Relaxed structures from a DFT study of these cases:
- an O vacancy with added NH near the interface of amorphous HfO2 on amorphous In2O3
- an O vacancy near the interface of amorphous HfO2 on amorphous In2O3

They can include metastable forms and reference structures, such as a clean host or a free molecule. Learned potentials proposed many of the starting structures, and made any amorphous part.

A periodic cell (HHf40In52NO157, charge +2), relaxed in r2SCAN:
251
Lattice="11 0 0 0 11 0 0 0 26.2338" pbc="T T T"
O 10.886 9.485 0.013
Hf 7.722 8.138 0.208
Hf 5.599 5.466 0.334
O 9.528 7.152 0.276
O 5.846 9.47 0.259
O 10.998 4.565 0.421
In 1.844 5.658 0.496
O 3.91 6.44 0.535
In 9.827 0.223 0.634
O 1.069 0.817 0.578
O 7.731 0.882 0.749
O 2.718 3.665 1
O 2.759 9.617 1.149
In 5.737 0.341 1.393
In 0.761 2.883 1.392
In 4.353 8.287 1.406
O 3.782 1.255 1.594
O 6.507 7.188 1.649
O 8.661 9.348 1.665
O 9.903 1.979 1.893
In 10.703 8.322 1.89
In 7.925 2.861 2.047
O 5.58 4.593 2.114
O 1.461 7.152 2.067
In 2.125 0.14 2.457
O 6.101 2.006 2.657
In 4.187 3.053 2.703
O 0.996 4.78 2.92
O 8.23 4.705 3.081
O 0.201 10.17 3.062
O 5.609 10.149 3.224
O 1.373 1.964 3.283
In 7.477 9.169 3.327
O 4.252 7.486 3.392
In 6.465 5.941 3.46
In 10.126 5.355 3.621
O 10.019 7.47 3.745
In 2.383 6.426 3.797
In 10.289 1.421 3.913
O 8.253 1.985 4.102
O 3.49 4.501 4.174
O 7.142 7.574 4.511
O 2.666 10.55 4.506
In 6.329 0.935 4.575
O 4.33 1.989 4.654
In 1.573 3.598 4.671
O 10.432 3.427 4.75
In 4.228 9.041 4.844
O 7.882 10.417 4.938
In 0.775 9.571 5.034
O 2.227 8.033 5.273
O 6.393 5.007 5.42
In 8.269 3.598 5.482
O 1.279 5.577 5.577
O 10.71 0.459 5.69
O 9.224 5.496 5.683
In 8.93 7.526 5.655
In 4.787 3.699 5.823
In 3.188 0.856 6.138
O 6.678 2.385 6.217
O 5.086 10.676 6.166
O 1.821 2.553 6.449
O 10.349 8.883 6.484
O 4.595 7.901 6.639
In 8.978 10.558 6.659
In 10.757 4.926 7.006
In 2.615 6.723 6.993
In 5.999 6.328 7.142
O 4.161 5.181 7.246
O 7.557 7.874 7.204
O 9.63 3.104 7.423
In 0.317 1.58 7.535
O 4.197 2.321 7.472
O 1.87 10.885 7.611
In 5.994 1.357 7.874
In 5.705 9.325 7.871
O 1.55 5.012 8.148
O 7.392 10.756 8.08
O 10.072 6.43 8.332
O 10.106 0.101 8.394
In 2.959 3.603 8.54
O 7.263 5.153 8.598
O 1.671 7.68 8.587
In 0.347 9.272 8.57
O 4.703 10.947 9.022
In 8.246 7.157 9.095
O 5.898 7.648 9.126
In 8.662 3.487 9.322
O 1.499 2.156 9.373
In 2.657 0.33 9.599
O 6.608 2.392 9.599
In 0.702 6.046 9.736
O 9.532 8.845 9.692
O 10.409 4.365 9.992
In 8.618 10.806 9.986
O 4.015 4.188 10.199
In 6.007 4.496 10.178
O 1.302 9.988 10.412
O 9.309 1.816 10.621
In 5.586 0.839 10.864
O 6.68 10.027 10.873
In 0.333 2.864 11.078
O 7.873 7.285 11.196
In 5.713 8.028 11.177
O 7.798 4.284 11.301
O 3.546 7.503 11.343
O 3.599 1.05 11.373
O 0.402 7.16 11.446
O 1.64 4.77 11.519
O 5.683 5.918 11.731
In 9.621 8.263 11.821
In 1.874 8.634 11.868
In 3.626 5.404 11.986
O 9.041 10.306 12.051
In 8.275 2.618 12.421
O 6.709 1.242 12.525
O 0.961 1.598 12.739
In 7.604 5.842 12.795
O 10.226 3.675 12.85
In 0.184 5.515 12.946
In 3.044 2.218 13.029
H 3.882 9.811 12.984
O 4.449 3.687 13.12
O 5.845 8.725 13.205
In 7.214 10.309 13.225
O 0.158 9.027 13.297
In 10.481 10.995 13.346
O 9.443 6.776 13.416
N 3.218 9.184 13.445
O 9.259 1.59 14.006
O 3.918 6.066 14.145
O 7.239 3.643 14.186
O 1.583 3.962 14.219
O 3.663 1.022 14.608
Hf 0.133 2.663 14.602
O 6.52 6.199 14.574
O 0.755 6.461 14.73
O 8.75 9.335 14.663
Hf 5.36 4.351 14.819
Hf 4.663 8.002 14.763
In 2.252 10.451 14.872
O 6.91 0.383 15.149
O 0.502 0.558 15.136
Hf 10.414 8.04 15.121
Hf 2.394 5.518 15.52
Hf 7.95 2.246 15.597
O 9.703 3.656 15.643
O 1.209 8.834 15.703
O 3.587 3.883 15.932
O 6.239 8.484 15.899
O 3.91 9.746 16.047
Hf 4.958 0.644 16.198
O 5.91 2.628 16.228
O 9.209 6.525 16.242
O 3.357 7.194 16.317
Hf 7.178 6.853 16.5
Hf 8.093 10.099 16.487
O 9.151 0.859 16.577
O 0.911 2.463 16.597
O 5.729 5.364 16.726
O 10.06 9.35 16.877
Hf 9.414 4.74 17.296
Hf 0.102 0.793 17.407
O 1.731 5.074 17.374
Hf 2.294 8.525 17.398
O 8.057 3.239 17.465
O 6.271 10.75 17.491
O 3.682 1.182 17.622
Hf 2.581 3.142 17.658
O 7.873 8.38 17.779
O 1.55 10.433 17.828
Hf 6.264 3.992 18.018
O 0.679 7.506 18.13
O 7.68 5.621 18.262
O 4.416 3.453 18.552
O 10.62 4.462 18.8
Hf 9.936 8.628 18.822
O 8.512 10.394 18.806
O 1.511 1.683 18.949
O 10.094 1.575 19.041
Hf 6.595 9.683 19.129
O 3.186 9.059 19.185
Hf 2.945 0.166 19.372
Hf 1.223 5.835 19.378
O 5.859 7.842 19.357
O 2.147 3.905 19.639
O 3.159 6.297 19.558
O 9.078 7.203 19.913
O 4.979 10.709 19.92
Hf 0.253 2.935 20.142
O 6.151 4.47 20.089
Hf 7.164 6.405 20.229
O 10.528 9.908 20.243
Hf 8.958 0.604 20.432
Hf 4.112 3.669 20.528
Hf 4.049 7.687 20.505
O 7.221 1.797 20.595
O 0.527 7.423 20.649
O 3.694 1.704 20.772
O 7.214 10.236 21.054
O 0.305 4.911 21.193
O 1.95 10.754 21.205
O 8.452 5.13 21.292
O 9.599 2.485 21.351
Hf 5.642 0.774 21.541
O 5.495 6.663 21.504
Hf 0.868 9.103 21.732
Hf 7.471 3.486 21.837
Hf 9.92 6.528 21.843
O 1.111 2.466 21.995
O 3.215 4.72 21.987
O 7.819 7.583 22.004
O 2.807 8.074 22.04
O 5.389 2.849 22.155
O 9.346 0.116 22.376
O 10.032 8.521 22.64
O 4.271 10.928 22.735
Hf 2.484 1.057 22.826
Hf 8.066 9.554 22.884
Hf 1.34 4.434 23.021
O 6.478 4.784 23.197
O 0.685 6.462 23.204
Hf 10.247 1.778 23.295
Hf 6.493 6.804 23.383
O 6.802 0.321 23.514
O 8.231 2.781 23.526
Hf 4.464 4.387 23.616
O 6.176 8.833 23.639
O 0.829 0.589 23.827
O 3.012 2.814 23.818
O 1.177 9.035 23.822
O 9.248 6.272 23.904
O 10.781 3.646 24.017
O 4.571 6.429 23.96
Hf 2.647 7.312 23.995
O 2.511 5.222 24.523
Hf 5.045 10.303 24.535
Hf 10.487 7.87 24.685
O 8.599 9.008 24.801
O 3.151 0.416 24.881
O 3.543 8.904 24.927
O 9.371 1.113 25.028
Hf 7.446 1.767 25.104
In 9.412 4.732 25.327
O 6.904 6.551 25.42
O 4.992 3.875 25.514
O 5.499 1.124 25.584
O 1.296 7.368 25.608
Hf 1.797 10.072 25.565
In 3.561 2.232 25.876
O 7.84 3.604 26.198

A periodic cell (HHf40In52NO157, charge +3, net moment 1 μB), relaxed in r2SCAN:
251
Lattice="11 0 0 0 11 0 0 0 26.2338" pbc="T T T"
O 10.878 9.452 0.014
Hf 7.718 8.108 0.213
Hf 5.56 5.458 0.327
O 9.524 7.144 0.314
O 5.84 9.457 0.258
O 10.967 4.524 0.447
O 1.07 0.766 0.549
In 1.831 5.597 0.51
In 9.793 0.174 0.623
O 3.868 6.419 0.569
O 7.723 0.848 0.728
O 2.703 3.619 0.98
O 2.707 9.549 1.182
In 0.748 2.783 1.26
In 5.747 0.327 1.388
In 4.361 8.28 1.4
O 3.79 1.224 1.583
O 6.467 7.19 1.648
O 8.634 9.347 1.675
O 9.894 1.937 1.859
In 10.652 8.357 1.904
In 7.933 2.864 2.029
O 5.574 4.586 2.106
O 1.47 7.198 2.092
In 2.127 0.142 2.449
O 6.112 2.003 2.636
In 4.187 3.038 2.688
O 1.076 5.066 2.859
O 8.246 4.738 2.998
O 0.195 10.202 3.058
O 1.387 2.034 3.209
O 5.606 10.164 3.239
In 6.494 5.933 3.441
O 4.253 7.531 3.407
In 7.464 9.179 3.352
In 10.122 5.391 3.568
O 10.043 7.505 3.761
In 10.31 1.46 3.885
In 2.45 6.475 3.87
O 8.271 2.026 4.098
O 3.508 4.506 4.163
O 7.172 7.56 4.508
O 2.658 10.59 4.498
In 6.343 0.969 4.566
O 4.349 2.002 4.646
O 10.475 3.494 4.632
In 1.59 3.646 4.628
In 4.228 9.092 4.851
O 7.867 10.444 4.95
In 0.772 9.608 5.032
O 2.232 8.085 5.311
O 6.411 5.008 5.405
In 8.293 3.609 5.494
O 9.241 5.505 5.646
O 1.324 5.601 5.59
O 10.708 0.505 5.673
In 8.954 7.536 5.676
In 4.795 3.716 5.818
In 3.186 0.893 6.13
O 6.694 2.395 6.223
O 5.082 10.703 6.183
O 1.819 2.582 6.408
O 10.35 8.928 6.482
O 4.606 7.919 6.632
In 8.978 10.604 6.653
In 10.777 4.968 6.984
In 2.631 6.766 7.036
In 6.016 6.348 7.11
O 4.183 5.206 7.249
O 7.553 7.899 7.198
O 9.644 3.14 7.386
In 0.336 1.609 7.52
O 4.196 2.347 7.471
O 1.88 10.915 7.607
In 5.994 1.378 7.876
In 5.712 9.347 7.856
O 1.563 5.047 8.148
O 7.399 10.776 8.107
O 10.063 6.486 8.273
O 10.116 0.134 8.382
In 2.974 3.644 8.539
In 0.342 9.289 8.547
O 7.271 5.183 8.599
O 1.699 7.726 8.64
O 4.723 10.974 9.049
In 8.252 7.179 9.087
O 5.897 7.687 9.127
In 8.676 3.521 9.305
O 1.52 2.189 9.364
In 2.668 0.365 9.593
O 6.612 2.425 9.596
In 0.651 6.072 9.698
O 9.524 8.869 9.696
O 10.416 4.378 9.997
In 8.639 10.841 9.979
O 4.021 4.202 10.217
In 6.01 4.528 10.172
O 1.268 10.058 10.403
O 9.308 1.842 10.611
In 5.588 0.891 10.874
O 6.663 10.047 10.973
In 0.347 2.886 11.068
O 7.849 7.316 11.216
In 5.73 8.057 11.164
O 7.794 4.321 11.309
O 3.596 1.027 11.413
O 0.364 7.168 11.422
O 3.553 7.58 11.419
O 1.652 4.81 11.529
O 5.657 5.961 11.727
In 9.602 8.284 11.827
In 1.818 8.646 11.781
In 3.631 5.389 12.024
O 9.058 10.326 12.044
In 8.303 2.655 12.419
O 6.716 1.306 12.529
O 0.961 1.601 12.717
In 7.597 5.849 12.808
H 3.83 10.002 12.799
O 10.245 3.679 12.867
In 0.173 5.524 12.925
In 3.039 2.226 13.062
O 4.478 3.673 13.129
In 7.228 10.375 13.21
In 10.525 0.015 13.299
O 5.702 8.808 13.252
O 0.237 9.051 13.273
N 3.361 9.236 13.301
O 9.447 6.8 13.414
O 9.268 1.581 13.993
O 7.27 3.681 14.208
O 1.64 3.897 14.209
O 3.894 6.066 14.156
O 3.663 0.96 14.593
Hf 0.148 2.648 14.601
O 6.48 6.24 14.566
O 8.766 9.312 14.632
O 0.741 6.396 14.737
Hf 5.374 4.337 14.831
Hf 4.685 7.966 14.883
In 2.269 10.426 14.95
O 6.933 0.358 15.135
O 0.513 0.533 15.115
Hf 10.445 8.023 15.12
Hf 2.395 5.476 15.527
Hf 7.978 2.231 15.591
O 9.725 3.626 15.654
O 1.287 8.751 15.655
O 3.611 3.86 15.94
O 6.297 8.458 15.91
O 3.966 9.687 15.998
Hf 4.99 0.631 16.193
O 5.929 2.595 16.211
O 9.235 6.492 16.238
O 3.39 7.134 16.376
Hf 7.23 6.814 16.521
Hf 8.116 10.067 16.475
O 9.166 0.831 16.565
O 0.93 2.426 16.593
O 5.773 5.331 16.725
O 10.077 9.309 16.853
Hf 9.439 4.703 17.309
Hf 0.116 0.762 17.403
O 1.732 5.031 17.378
Hf 2.265 8.451 17.424
O 8.074 3.204 17.467
O 6.285 10.712 17.472
O 3.698 1.14 17.604
Hf 2.598 3.105 17.664
O 7.888 8.342 17.786
O 1.58 10.394 17.77
Hf 6.287 3.959 18.031
O 0.659 7.451 18.129
O 7.709 5.587 18.272
O 4.438 3.411 18.551
O 10.634 4.412 18.811
Hf 9.925 8.593 18.816
O 8.522 10.361 18.789
O 1.527 1.634 18.941
O 10.109 1.532 19.036
Hf 6.602 9.646 19.122
O 3.181 9.019 19.184
Hf 2.96 0.121 19.367
Hf 1.23 5.789 19.399
O 5.868 7.806 19.364
O 2.165 3.861 19.641
O 3.159 6.272 19.558
O 9.084 7.176 19.923
O 4.99 10.668 19.909
Hf 0.268 2.885 20.146
O 6.164 4.438 20.092
Hf 7.171 6.375 20.25
O 10.539 9.864 20.233
Hf 8.968 0.561 20.425
Hf 4.127 3.622 20.532
Hf 4.054 7.652 20.517
O 7.231 1.756 20.588
O 0.541 7.375 20.663
O 3.705 1.657 20.767
O 7.228 10.189 21.042
O 0.319 4.862 21.197
O 1.962 10.705 21.196
O 9.613 2.436 21.346
O 8.467 5.089 21.292
Hf 5.656 0.73 21.539
O 5.497 6.631 21.519
Hf 0.875 9.058 21.738
Hf 7.485 3.445 21.833
Hf 9.933 6.486 21.853
O 1.123 2.417 21.994
O 3.23 4.678 21.987
O 7.827 7.535 22.014
O 2.814 8.027 22.057
O 5.404 2.804 22.152
O 9.354 0.068 22.367
O 10.04 8.476 22.649
O 4.278 10.88 22.727
Hf 2.495 1.008 22.82
Hf 8.073 9.51 22.884
Hf 1.351 4.389 23.025
O 6.488 4.743 23.195
O 0.679 6.402 23.223
Hf 10.261 1.723 23.286
Hf 6.503 6.763 23.399
O 6.807 0.281 23.495
O 8.254 2.751 23.521
Hf 4.476 4.344 23.616
O 6.18 8.792 23.64
O 0.838 0.524 23.811
O 3.028 2.765 23.812
O 1.179 8.971 23.838
O 9.242 6.227 23.922
O 10.809 3.581 24.033
O 4.585 6.38 23.998
Hf 2.646 7.261 24.018
O 2.519 5.172 24.527
Hf 5.045 10.26 24.531
Hf 10.488 7.815 24.702
O 8.597 8.965 24.803
O 3.154 0.365 24.881
O 3.546 8.857 24.95
O 9.376 1.065 25.014
Hf 7.449 1.726 25.087
In 9.409 4.656 25.3
O 6.905 6.516 25.437
O 4.993 3.845 25.521
O 5.501 1.091 25.562
O 1.292 7.311 25.635
Hf 1.796 10.024 25.562
In 3.582 2.191 25.861
O 7.847 3.547 26.178

A periodic cell (HHf40In52NO157, charge +3, net moment 1 μB), relaxed in r2SCAN:
251
Lattice="11 0 0 0 11 0 0 0 26.2338" pbc="T T T"
O 10.885 9.475 0.03
Hf 7.718 8.142 0.221
Hf 5.578 5.48 0.344
O 9.526 7.159 0.31
O 5.854 9.477 0.255
O 10.979 4.546 0.463
In 1.844 5.618 0.514
In 9.796 0.196 0.622
O 1.081 0.783 0.562
O 3.886 6.446 0.57
O 7.729 0.873 0.73
O 2.712 3.642 0.988
O 2.727 9.562 1.199
In 0.759 2.804 1.28
In 5.755 0.343 1.39
In 4.386 8.299 1.423
O 3.796 1.24 1.586
O 6.485 7.213 1.665
O 8.647 9.364 1.68
O 9.907 1.95 1.864
In 10.658 8.366 1.918
In 7.943 2.874 2.039
O 5.576 4.601 2.118
O 1.47 7.19 2.105
In 2.142 0.152 2.466
O 6.118 2.014 2.641
In 4.194 3.046 2.697
O 1.085 5.057 2.875
O 8.254 4.747 3.004
O 0.21 10.201 3.072
O 1.399 2.036 3.221
O 5.61 10.149 3.214
In 7.469 9.166 3.349
O 4.264 7.516 3.415
In 6.499 5.936 3.458
In 10.133 5.383 3.581
O 10.034 7.496 3.758
In 10.316 1.449 3.886
In 2.458 6.465 3.881
O 8.281 2.023 4.092
O 3.514 4.501 4.176
O 7.172 7.562 4.525
O 2.672 10.575 4.498
In 6.352 0.957 4.556
O 4.349 1.993 4.639
O 10.485 3.482 4.634
In 1.599 3.636 4.652
In 4.242 9.074 4.859
O 7.891 10.445 4.923
In 0.792 9.601 5.048
O 2.242 8.07 5.32
O 6.423 4.998 5.409
In 8.306 3.596 5.5
O 1.329 5.587 5.605
O 10.72 0.493 5.672
O 9.257 5.489 5.663
In 8.96 7.519 5.679
In 4.812 3.699 5.818
In 3.203 0.872 6.126
O 6.699 2.386 6.207
O 5.105 10.684 6.153
O 1.827 2.567 6.434
O 10.359 8.906 6.479
O 4.619 7.897 6.628
In 8.993 10.583 6.639
In 10.786 4.941 7.01
In 2.645 6.74 7.046
In 6.017 6.321 7.123
O 7.566 7.865 7.213
O 4.19 5.174 7.256
O 9.65 3.102 7.375
In 0.34 1.568 7.527
O 4.214 2.315 7.454
O 1.882 10.869 7.575
In 6.005 1.331 7.838
In 5.741 9.306 7.859
O 7.414 10.746 8.059
O 1.577 5.021 8.162
O 10.111 6.492 8.271
O 10.128 0.086 8.385
In 2.956 3.58 8.512
O 7.288 5.129 8.578
In 0.334 9.223 8.56
O 1.732 7.695 8.657
O 4.72 10.921 8.985
In 8.281 7.116 9.075
O 5.865 7.615 9.11
In 8.676 3.452 9.297
O 1.525 2.123 9.368
In 2.665 0.273 9.558
O 6.635 2.362 9.565
In 0.675 6.046 9.722
O 9.532 8.827 9.705
O 10.415 4.341 9.946
In 8.645 10.791 9.975
In 6.009 4.463 10.129
O 4.026 4.079 10.199
O 1.27 9.99 10.419
O 9.327 1.79 10.616
In 5.625 0.791 10.814
O 6.73 10 10.818
In 0.346 2.869 11.052
In 5.779 8.014 11.138
O 7.876 7.223 11.173
O 7.777 4.24 11.291
O 3.634 0.869 11.353
O 1.632 4.765 11.491
O 0.372 7.138 11.455
O 3.568 7.52 11.562
O 5.642 5.885 11.685
In 9.59 8.248 11.82
In 1.813 8.634 11.872
In 3.62 5.271 11.972
O 9.041 10.295 12.076
In 8.284 2.581 12.407
O 6.699 1.222 12.509
O 1.001 1.61 12.725
O 10.217 3.648 12.837
In 7.58 5.776 12.772
In 0.18 5.49 12.942
In 3.113 2.042 12.967
H 3.877 9.701 12.976
O 4.446 3.559 13.102
O 5.883 8.713 13.147
In 7.219 10.318 13.249
In 10.534 0.017 13.295
O 0.134 9.023 13.314
O 9.403 6.74 13.405
N 3.222 9.094 13.475
O 9.262 1.564 14.008
O 3.887 5.871 14.116
O 7.233 3.639 14.195
O 1.494 4.042 14.236
O 6.423 6.217 14.499
O 3.727 0.913 14.582
Hf 0.129 2.665 14.599
Hf 4.724 7.74 14.55
O 0.743 6.513 14.706
O 8.636 9.245 14.709
Hf 5.304 4.257 14.825
In 2.249 10.399 14.874
O 0.541 0.563 15.12
Hf 10.295 7.946 15.089
O 6.924 0.379 15.172
Hf 2.341 5.51 15.523
Hf 7.945 2.249 15.595
O 9.692 3.634 15.658
O 1.024 8.877 15.811
O 3.546 3.846 15.928
O 5.947 8.363 15.937
O 3.245 7.289 16.117
O 5.892 2.613 16.235
O 9.142 6.472 16.188
Hf 4.915 0.615 16.264
O 3.673 9.908 16.349
Hf 7.111 6.866 16.483
Hf 8.119 10.146 16.506
O 9.206 0.854 16.583
O 0.932 2.494 16.592
O 5.708 5.34 16.685
O 10.055 9.174 16.874
Hf 9.384 4.738 17.301
O 1.766 5.105 17.399
Hf 2.375 8.585 17.421
Hf 0.131 0.868 17.453
O 8.042 3.227 17.474
O 6.303 10.75 17.494
O 3.673 1.246 17.682
Hf 2.589 3.159 17.686
O 7.808 8.411 17.668
Hf 6.259 4.006 18.022
O 1.405 10.387 17.986
O 7.648 5.643 18.247
O 0.745 7.499 18.152
O 4.415 3.515 18.565
O 10.625 4.494 18.788
O 8.587 10.349 18.804
Hf 10.111 8.627 18.941
O 1.507 1.713 18.967
O 10.084 1.616 19.051
Hf 6.637 9.672 19.132
O 3.207 9.069 19.219
Hf 2.948 0.18 19.406
Hf 1.246 5.859 19.379
O 5.878 7.849 19.372
O 3.181 6.323 19.582
O 2.155 3.927 19.662
O 9.05 7.273 19.894
O 5.007 10.713 19.914
O 6.168 4.476 20.101
Hf 0.249 2.975 20.158
Hf 7.165 6.412 20.248
Hf 8.977 0.6 20.445
O 10.546 9.969 20.352
Hf 4.123 3.683 20.545
Hf 4.065 7.706 20.544
O 7.237 1.8 20.6
O 0.473 7.504 20.624
O 3.704 1.712 20.775
O 7.246 10.235 21.048
O 0.312 4.953 21.192
O 1.98 10.757 21.227
O 8.479 5.143 21.279
O 9.609 2.499 21.362
Hf 5.66 0.777 21.541
O 5.509 6.675 21.526
Hf 7.491 3.494 21.833
Hf 0.889 9.129 21.802
Hf 9.918 6.556 21.866
O 1.125 2.493 21.999
O 3.231 4.734 22.003
O 7.841 7.576 22.024
O 2.801 8.069 22.069
O 5.405 2.853 22.158
O 9.324 0.146 22.404
O 10.039 8.54 22.685
O 4.282 10.936 22.737
Hf 2.498 1.072 22.836
Hf 8.075 9.565 22.902
Hf 1.345 4.456 23.023
O 6.494 4.791 23.193
O 0.686 6.479 23.206
Hf 10.26 1.79 23.298
Hf 6.511 6.806 23.408
O 6.808 0.321 23.511
O 8.244 2.799 23.529
Hf 4.483 4.388 23.624
O 6.18 8.835 23.633
O 0.831 0.576 23.792
O 3.038 2.814 23.827
O 9.251 6.273 23.926
O 1.19 9.021 23.876
O 10.804 3.655 24.035
O 4.587 6.424 23.995
Hf 2.654 7.303 24.037
O 2.514 5.218 24.533
Hf 5.049 10.302 24.533
Hf 10.492 7.861 24.721
O 8.595 9.013 24.824
O 3.149 0.403 24.888
O 9.389 1.133 25.033
O 3.558 8.895 24.961
Hf 7.453 1.771 25.096
In 9.413 4.718 25.334
O 6.909 6.549 25.444
O 5.003 3.881 25.524
O 5.504 1.126 25.573
O 1.296 7.337 25.647
Hf 1.815 10.056 25.602
In 3.594 2.224 25.87
O 7.846 3.593 26.194

A periodic cell (HHf40In52NO157, charge +3, net moment 1 μB), relaxed in r2SCAN:
251
Lattice="11 0 0 0 11 0 0 0 26.2338" pbc="T T T"
O 10.878 9.467 0.014
Hf 7.72 8.127 0.195
Hf 5.584 5.455 0.323
O 9.524 7.158 0.308
O 5.845 9.47 0.265
O 10.974 4.539 0.44
In 1.844 5.602 0.463
In 9.793 0.192 0.625
O 1.061 0.776 0.566
O 3.89 6.415 0.575
O 7.718 0.877 0.737
O 2.7 3.63 0.987
O 2.707 9.546 1.19
In 0.742 2.801 1.274
In 5.739 0.34 1.388
In 4.366 8.284 1.388
O 3.779 1.231 1.585
O 6.491 7.201 1.656
O 8.632 9.365 1.664
O 9.889 1.956 1.876
In 10.643 8.351 1.89
In 7.922 2.866 2.043
O 5.587 4.582 2.104
O 1.441 7.148 2.081
In 2.118 0.137 2.454
O 6.101 2.004 2.654
In 4.184 3.041 2.684
O 1.05 5.029 2.883
O 8.221 4.706 3.117
O 0.194 10.174 3.058
O 1.368 2.025 3.224
O 5.584 10.165 3.233
In 7.438 9.169 3.316
O 4.258 7.516 3.401
In 6.445 5.945 3.452
In 10.119 5.391 3.61
O 9.989 7.499 3.742
In 2.449 6.459 3.847
In 10.297 1.46 3.901
O 8.26 1.999 4.11
O 3.505 4.51 4.155
O 7.101 7.583 4.515
O 2.642 10.575 4.502
In 6.325 0.953 4.572
O 4.318 2.001 4.644
In 1.591 3.635 4.625
O 10.463 3.492 4.683
In 4.225 9.083 4.851
O 7.843 10.408 4.942
In 0.752 9.585 5.034
O 2.223 8.065 5.284
O 6.393 5.019 5.418
In 8.255 3.634 5.455
O 1.308 5.588 5.592
In 8.885 7.543 5.636
O 10.68 0.464 5.671
O 9.253 5.524 5.719
In 4.786 3.707 5.817
In 3.157 0.887 6.124
O 6.667 2.399 6.217
O 5.06 10.7 6.185
O 1.78 2.584 6.416
O 10.321 8.876 6.492
O 4.582 7.919 6.652
In 8.938 10.568 6.65
In 10.796 4.878 6.984
In 2.612 6.75 7.006
In 5.986 6.336 7.14
O 4.15 5.195 7.232
O 7.563 7.838 7.233
O 9.606 3.112 7.39
In 0.291 1.588 7.512
O 4.169 2.333 7.462
O 1.842 10.926 7.592
In 5.963 1.359 7.864
In 5.654 9.34 7.904
O 7.355 10.751 8.1
O 1.547 5.027 8.154
O 10.054 0.122 8.374
In 2.961 3.621 8.538
O 9.994 6.233 8.51
In 0.304 9.309 8.54
O 7.205 5.178 8.624
O 1.598 7.691 8.564
O 4.666 10.965 9.042
In 8.131 7.179 9.182
O 5.873 7.684 9.17
In 8.595 3.503 9.278
O 1.445 2.209 9.35
In 2.616 0.384 9.594
O 6.578 2.407 9.584
O 9.485 8.821 9.673
In 0.818 6.057 9.785
O 10.333 4.471 9.919
In 8.595 10.81 9.982
O 3.978 4.247 10.201
In 5.97 4.514 10.224
O 1.211 10.057 10.329
O 9.309 1.873 10.583
In 5.562 0.873 10.868
O 6.623 10.034 10.943
In 0.299 2.905 11.055
In 5.594 8.033 11.234
O 3.573 1.188 11.325
O 7.785 4.309 11.283
O 7.797 7.351 11.284
O 0.355 7.173 11.441
O 3.469 7.458 11.38
O 1.591 4.774 11.49
In 1.834 8.66 11.728
O 5.667 5.933 11.789
In 9.584 8.28 11.845
In 3.598 5.426 12.021
O 9.026 10.345 12.03
In 8.271 2.647 12.404
O 6.692 1.29 12.524
O 0.94 1.638 12.722
O 10.219 3.704 12.803
In 7.593 5.832 12.838
H 3.89 10.173 12.785
In 0.166 5.543 12.967
N 2.907 9.98 12.97
In 3.022 2.265 13.051
O 4.447 3.723 13.121
In 7.175 10.335 13.21
In 10.491 0.008 13.325
O 5.56 8.89 13.251
O 0.137 9.028 13.271
O 9.43 6.777 13.434
O 9.262 1.62 13.98
O 7.257 3.748 14.173
O 1.595 3.99 14.204
O 3.92 6.094 14.182
Hf 0.144 2.676 14.585
O 6.474 6.319 14.608
O 8.752 9.362 14.637
O 3.647 1.204 14.714
O 0.755 6.469 14.748
Hf 5.349 4.39 14.828
Hf 4.832 7.962 14.908
In 2.297 10.559 14.926
O 6.931 0.4 15.136
O 0.483 0.581 15.125
Hf 10.469 8.093 15.102
Hf 2.406 5.549 15.539
Hf 7.975 2.272 15.575
O 9.719 3.671 15.616
O 1.309 8.843 15.618
O 4.06 9.751 15.806
O 3.607 3.928 15.946
O 6.384 8.507 15.961
Hf 5.001 0.678 16.17
O 5.945 2.655 16.206
O 9.258 6.513 16.256
O 3.4 7.21 16.379
Hf 8.116 10.108 16.482
O 9.154 0.881 16.56
O 0.925 2.474 16.584
Hf 7.279 6.837 16.565
O 5.793 5.37 16.742
O 10.094 9.373 16.856
Hf 9.468 4.72 17.3
Hf 0.111 0.796 17.387
O 1.738 5.074 17.387
Hf 2.224 8.492 17.395
O 8.094 3.237 17.454
O 6.291 10.745 17.488
O 3.723 1.158 17.626
Hf 2.605 3.136 17.653
O 7.935 8.368 17.827
O 1.592 10.443 17.754
Hf 6.302 3.984 18.026
O 0.652 7.481 18.12
O 7.74 5.601 18.29
O 4.444 3.45 18.541
O 10.649 4.436 18.816
Hf 9.923 8.627 18.816
O 8.529 10.405 18.795
O 1.53 1.667 18.93
O 10.113 1.563 19.036
O 3.178 9.045 19.146
Hf 6.613 9.676 19.124
Hf 2.97 0.15 19.348
O 5.882 7.825 19.343
Hf 1.243 5.816 19.398
O 2.172 3.885 19.638
O 3.173 6.286 19.579
O 9.102 7.201 19.938
O 4.985 10.657 19.936
Hf 0.277 2.909 20.14
O 6.172 4.464 20.096
Hf 7.183 6.403 20.249
O 10.541 9.895 20.24
Hf 8.975 0.593 20.429
Hf 4.134 3.654 20.521
Hf 4.064 7.699 20.491
O 7.233 1.783 20.593
O 0.557 7.405 20.659
O 3.727 1.685 20.752
O 7.236 10.22 21.049
O 0.327 4.889 21.198
O 1.969 10.736 21.194
O 8.473 5.116 21.3
O 9.617 2.466 21.351
Hf 5.655 0.757 21.537
O 5.501 6.672 21.509
Hf 0.882 9.088 21.729
Hf 7.488 3.473 21.834
Hf 9.944 6.511 21.848
O 1.13 2.442 21.994
O 3.232 4.694 21.991
O 7.831 7.565 22.018
O 2.83 8.065 22.045
O 5.406 2.833 22.159
O 9.357 0.098 22.376
O 10.048 8.501 22.648
O 4.282 10.916 22.738
Hf 2.49 1.028 22.82
Hf 8.082 9.536 22.882
Hf 1.356 4.411 23.019
O 6.49 4.773 23.195
O 0.697 6.433 23.218
Hf 10.263 1.751 23.29
Hf 6.491 6.793 23.386
O 6.813 0.311 23.509
O 8.254 2.79 23.535
Hf 4.481 4.359 23.609
O 6.189 8.821 23.652
O 0.835 0.555 23.816
O 3.03 2.783 23.817
O 1.19 9.001 23.83
O 9.262 6.25 23.923
O 10.814 3.609 24.032
O 4.578 6.401 23.983
Hf 2.653 7.288 23.995
O 2.519 5.194 24.529
Hf 5.046 10.286 24.531
Hf 10.497 7.838 24.693
O 8.611 8.992 24.803
O 3.148 0.377 24.891
O 9.375 1.101 25.026
O 3.556 8.871 24.951
Hf 7.446 1.751 25.089
In 9.409 4.675 25.297
O 6.902 6.539 25.428
O 4.994 3.857 25.518
O 5.497 1.111 25.572
O 1.307 7.348 25.63
Hf 1.8 10.027 25.57
In 3.575 2.205 25.86
O 7.836 3.589 26.202
